Relaxed structures: TiN on InGaAs2(001)

The contact is strained to fit the semiconductor's face, in one or more orientations, and the learned potential PET-MAD chose the terminations. DFT then relaxed each cell, with the semiconductor's middle held.

A periodic cell with two interfaces (As45Ga20In20N69Ti70), relaxed in r2SCAN:
224
Lattice="4.1541 8.3083 0 -8.3083 4.1541 0 -0.617 -0.2169 41.5524" pbc="T T T"
As -6.231 4.154 0
As -2.077 4.154 0
As 2.077 4.154 0
As -2.077 8.308 0
As 2.077 8.308 0
In -2.077 2.077 1.597
In -6.231 6.231 1.597
In -2.077 6.231 1.597
In 2.077 6.231 1.597
In -2.077 10.385 1.597
As -4.154 2.077 3.195
As 0 2.077 3.195
As -4.154 6.231 3.195
As 0 6.231 3.195
As -4.154 10.385 3.195
Ga -8.308 4.154 4.557
Ga -4.154 4.154 4.557
Ga 0 4.154 4.557
Ga -4.154 8.308 4.557
Ga 0 8.308 4.557
As -6.227 4.119 5.91
As -2.081 4.188 5.91
As 2.056 8.249 5.933
As -2.077 8.308 5.936
As -6.21 8.367 5.933
In -2.254 2.071 7.427
In -6.054 6.236 7.426
In -1.905 6.24 7.549
In -2.249 10.375 7.55
In 2.078 6.231 7.654
As 0 2.076 8.691
As -4.322 2.081 9.095
As -3.986 6.222 9.094
As 0.047 6.257 9.349
As -4.201 10.356 9.35
Ga -0.016 0.236 10.283
Ga 0.019 3.915 10.285
Ga -4.155 4.152 10.444
Ga -4.103 8.138 10.694
Ga -0.05 8.472 10.694
As -1.998 0.936 11.681
As -1.992 3.44 11.658
As -6.316 4.863 11.658
As -6.309 7.366 11.682
As -2.077 8.303 12.409
Ti -1.655 0.788 14.317
N 0.005 2.071 14.303
N -5.795 2.882 14.315
Ti -1.289 3.719 14.308
Ti -7.007 4.574 14.309
N 0.401 4.994 14.281
N -2.5 5.413 14.317
Ti -0.799 6.575 14.339
Ti -6.64 7.508 14.32
N 0.799 7.872 14.31
N -4.942 8.73 14.31
Ti -3.343 10.026 14.336
N -4.543 11.61 14.28
N -2.933 2.461 14.393
Ti -4.147 4.148 14.43
N -5.362 5.834 14.39
Ti 2.083 6.225 14.427
Ti -3.782 7.008 14.375
Ti -0.359 9.597 14.379
N -1.653 0.811 16.448
Ti 0.008 2.07 16.437
Ti -5.824 2.886 16.448
N -1.248 3.729 16.44
N -7.047 4.566 16.441
N 2.083 6.225 16.436
N -0.822 6.636 16.422
N -3.734 7.052 16.438
Ti 0.814 7.891 16.443
Ti -4.957 8.712 16.443
N -0.408 9.551 16.437
N -3.32 9.967 16.422
Ti -2.879 2.467 16.479
N -4.148 4.148 16.45
Ti 0.404 4.955 16.456
Ti -2.472 5.41 16.451
Ti -5.418 5.828 16.476
N -6.642 7.483 16.451
Ti -2.071 8.301 16.53
Ti -4.545 11.647 16.457
Ti -1.649 0.834 18.591
N 0.006 2.07 18.596
N -2.905 2.488 18.607
N -5.806 2.907 18.602
Ti -1.229 3.726 18.592
Ti -4.147 4.148 18.596
Ti -7.068 4.568 18.592
N 0.424 4.983 18.596
N -2.489 5.387 18.599
N -5.391 5.807 18.607
Ti 2.085 6.224 18.575
Ti -0.833 6.637 18.57
Ti -3.73 7.065 18.578
Ti -6.646 7.462 18.589
N 0.842 7.882 18.597
N -2.07 8.302 18.596
N -4.984 8.72 18.596
Ti -0.411 9.538 18.568
Ti -3.31 9.964 18.57
N -4.566 11.621 18.594
N -1.653 0.826 20.731
Ti 0.008 2.07 20.736
Ti -2.907 2.487 20.731
Ti -5.806 2.91 20.733
N -1.238 3.728 20.73
N -4.148 4.148 20.73
N -7.058 4.565 20.733
Ti 0.425 4.982 20.73
Ti -2.49 5.386 20.733
Ti -5.391 5.806 20.733
N 2.083 6.224 20.724
N -0.827 6.639 20.729
N -3.732 7.057 20.726
N -6.642 7.467 20.734
Ti 0.844 7.879 20.73
Ti -2.07 8.304 20.718
Ti -4.986 8.72 20.731
N -0.41 9.546 20.731
N -3.315 9.963 20.728
Ti -4.564 11.62 20.727
N 0.837 7.886 22.849
N -2.072 8.301 22.843
Ti -1.651 0.826 22.865
N 0.006 2.07 22.881
N -2.9 2.487 22.865
N -5.81 2.903 22.864
Ti -1.236 3.732 22.866
Ti -4.149 4.146 22.865
Ti -7.055 4.569 22.871
N 0.421 4.975 22.863
N -2.487 5.392 22.864
N -5.394 5.809 22.877
Ti 2.08 6.22 22.878
Ti -0.825 6.638 22.884
Ti -3.735 7.054 22.868
Ti -6.642 7.465 22.872
N -4.978 8.715 22.856
Ti -0.409 9.549 22.887
Ti -3.314 9.964 22.887
N -4.563 11.625 22.856
N -1.649 0.825 25.023
Ti 0.008 2.061 25.046
Ti -2.872 2.498 25.009
Ti -5.798 2.942 25.008
N -1.238 3.73 25.046
N -4.149 4.147 25.046
N -7.05 4.57 25.04
Ti 0.412 4.938 25.015
Ti -2.517 5.381 25.005
Ti -5.395 5.815 25.046
N 2.08 6.218 25.012
N -0.823 6.633 25.002
N -3.738 7.053 25.026
N -6.647 7.463 25.04
Ti 0.861 7.896 24.975
Ti -2.093 8.288 24.973
Ti -4.992 8.7 24.994
N -0.412 9.552 25.003
N -3.313 9.968 25.014
Ti -4.553 11.64 25
Ti -0.821 6.638 27.005
Ti -0.41 9.549 27.004
Ti -3.312 9.951 27.049
N -2.904 2.441 27.094
N -2.485 5.436 27.088
Ti 2.076 6.234 27.053
N 0.808 7.876 27.107
N -2.042 8.309 27.105
N -4.984 8.74 27.066
N -4.557 11.599 27.071
Ti -1.67 0.779 27.164
N -0.004 2.07 27.221
N -5.79 2.886 27.172
Ti -1.259 3.724 27.215
Ti -4.128 4.153 27.216
Ti -7.055 4.539 27.206
N 0.401 4.991 27.18
N -5.384 5.808 27.227
Ti -3.719 7.095 27.166
Ti -6.64 7.491 27.204
As -2.694 3.938 29.579
As -3.708 8.009 29.779
As 2.475 8.175 29.778
As -7.513 4.037 29.866
As -6.182 7.994 29.865
In -2.581 1.933 31.23
In -2.805 5.942 31.231
In 1.621 6.043 31.271
In -2.853 10.141 31.271
In -6.847 6.016 31.48
As -0.609 6.066 32.741
As -0.624 10.117 32.74
As -0.646 1.948 33.006
As -4.741 5.927 33.006
As -4.771 10.169 33.044
Ga -0.616 8.092 34.176
Ga -4.775 3.839 34.255
Ga -0.612 4.036 34.255
Ga -4.759 8.045 34.321
Ga 3.526 8.138 34.32
As -6.839 3.927 35.644
As -2.694 3.938 35.627
As 1.452 3.948 35.644
As -2.655 8.084 35.625
As 1.422 8.099 35.625
In -2.694 1.86 37.23
In -6.848 6.014 37.23
In -2.694 6.014 37.23
In 1.46 6.014 37.23
In -2.694 10.168 37.23
As -0.617 1.86 38.827
As -4.771 6.014 38.827
As -0.617 6.014 38.827
As -4.771 10.168 38.827
As -0.617 10.168 38.827
Ga -4.771 3.937 40.19
Ga -0.617 3.937 40.19
Ga -4.771 8.091 40.19
Ga -0.617 8.091 40.19
Ga 3.537 8.091 40.19

A periodic cell with two interfaces (As31Ga16In15N56Ti56), relaxed in r2SCAN:
174
Lattice="8.3083 0 0 0 8.3083 0 -0.1583 -0.0308 39.11" pbc="T T T"
As 2.077 0 0
As 6.231 0 0
As 2.077 4.154 0
As 6.231 4.154 0
In 2.077 2.077 1.597
In 6.231 2.077 1.597
In 2.077 6.231 1.597
In 6.231 6.231 1.597
As 0 2.077 3.195
As 4.154 2.077 3.195
As 0 6.231 3.195
As 4.154 6.231 3.195
Ga 0 0 4.557
Ga 4.154 0 4.557
Ga 0 4.154 4.557
Ga 4.154 4.154 4.557
As 2.077 4.246 5.929
As 6.231 4.246 5.93
As 2.077 8.214 5.929
As 6.231 8.214 5.929
In 2.077 2.076 7.34
In 6.231 2.076 7.34
In 2.077 6.229 7.711
In 6.231 6.229 7.711
As 0 2.074 8.867
As 4.154 2.074 8.867
As 0 6.227 9.394
As 4.154 6.227 9.394
Ga 0.001 0.242 10.487
Ga 4.155 0.242 10.487
Ga 0 3.903 10.488
Ga 4.154 3.903 10.489
As 2.078 0.779 11.827
As 6.232 0.78 11.827
As 2.077 3.361 11.828
As 6.231 3.362 11.828
N -0.002 -0.008 14.525
Ti 2.075 0.019 14.508
N 4.152 -0.008 14.524
Ti 6.229 0.019 14.508
N -0.001 4.139 14.525
Ti 2.075 4.112 14.507
N 4.152 4.139 14.524
Ti 6.229 4.112 14.509
N 2.075 6.22 14.465
N 6.229 6.22 14.465
Ti -0.001 2.066 14.643
N 2.074 2.066 14.629
Ti 4.151 2.066 14.644
N 6.228 2.066 14.629
Ti -0.001 6.22 14.608
Ti 4.152 6.219 14.606
Ti 2.076 6.22 16.643
Ti 6.23 6.22 16.643
N 2.075 -0.012 16.681
N 6.229 -0.012 16.68
N -0.003 2.065 16.704
Ti 2.075 2.065 16.686
N 4.152 2.065 16.705
Ti 6.229 2.064 16.685
N 2.075 4.143 16.681
N 6.23 4.143 16.681
Ti -0.003 4.15 16.66
Ti 4.153 4.151 16.659
N -0.002 6.22 16.675
N 4.152 6.219 16.674
Ti -0.003 8.289 16.66
Ti 4.153 8.288 16.659
N -0.002 -0.014 18.833
N 4.151 -0.012 18.833
N 2.076 2.064 18.845
N 6.228 2.066 18.844
N -0.002 4.144 18.833
N 4.153 4.142 18.832
N 2.075 6.219 18.821
N 6.23 6.218 18.822
Ti -0.002 2.066 18.876
Ti 4.154 2.064 18.875
Ti 2.078 4.146 18.865
Ti 6.227 4.147 18.86
Ti -0.001 6.218 18.853
Ti 4.152 6.22 18.861
Ti 2.076 8.292 18.863
Ti 6.229 8.291 18.865
Ti 0 -0.008 20.989
N 2.076 -0.014 21.005
Ti 4.152 -0.013 20.993
N 6.229 -0.014 21.002
N 0.001 2.064 20.99
Ti 2.073 2.065 20.988
N 4.152 2.066 20.988
Ti 6.233 2.064 20.992
Ti 0.004 4.137 20.989
N 2.074 4.144 20.999
Ti 4.148 4.142 20.991
N 6.231 4.144 21.003
N -0.002 6.22 20.982
Ti 2.076 6.219 20.985
N 4.153 6.218 20.978
Ti 6.228 6.22 20.988
N -0.001 -0.013 23.147
Ti 2.075 -0.01 23.132
Ti 6.232 -0.013 23.116
Ti -0.008 2.063 23.116
Ti 4.159 2.06 23.119
N 6.228 2.065 23.148
N -0.003 4.142 23.144
Ti 2.077 4.14 23.121
N 4.155 4.141 23.147
Ti 6.229 4.141 23.128
Ti -0.007 6.217 23.123
N 2.076 6.22 23.148
Ti 4.159 6.224 23.117
N 6.229 6.218 23.149
N 4.153 -0.011 23.152
N 2.076 2.063 23.157
Ti 0.008 0.001 25.31
N 2.075 -0.013 25.31
Ti 4.143 -0.007 25.324
N 6.231 -0.013 25.299
N -0.004 2.064 25.306
Ti 2.083 2.071 25.327
N 4.151 2.063 25.311
Ti 6.217 2.066 25.303
Ti 0.01 4.131 25.307
N 2.076 4.14 25.282
Ti 4.142 4.136 25.315
N 6.231 4.143 25.298
N -0.003 6.221 25.304
Ti 2.094 6.213 25.313
N 4.157 6.219 25.304
Ti 6.223 6.218 25.31
Ti 2.075 4.133 27.349
Ti 2.069 -0.004 27.368
Ti 6.232 -0.016 27.363
N 6.224 2.065 27.421
N -0.009 4.142 27.444
Ti 6.231 4.144 27.351
Ti -0.008 6.228 27.379
N 2.091 6.214 27.433
N -0.003 -0.015 27.451
N 4.155 -0.014 27.469
Ti -0.05 2.06 27.467
N 2.07 2.055 27.477
Ti 4.192 2.056 27.492
N 4.163 4.139 27.451
Ti 4.188 6.217 27.475
N 6.24 6.218 27.476
In 1.973 2.759 29.938
In 1.739 5.879 29.855
As 4.425 2.04 30.334
As 7.826 2.018 30.296
As 4.387 6.239 30.347
In 7.172 6.277 30.488
Ga 4.062 0.005 31.75
Ga 7.984 4.041 31.711
Ga 8.104 0.111 31.759
Ga 4.131 4.138 31.773
As 1.898 4.137 33.086
As 1.922 8.27 33.105
As 6.075 -0.007 33.234
As 6.076 4.105 33.272
In 1.919 2.046 34.787
In 6.073 2.046 34.787
In 1.919 6.2 34.787
In 6.073 6.2 34.787
As 3.996 2.046 36.385
As 8.15 2.046 36.385
As 3.996 6.2 36.385
As 8.15 6.2 36.385
Ga 3.996 4.123 37.747
Ga 8.15 4.123 37.747
Ga 3.996 8.278 37.747
Ga 8.15 8.278 37.747
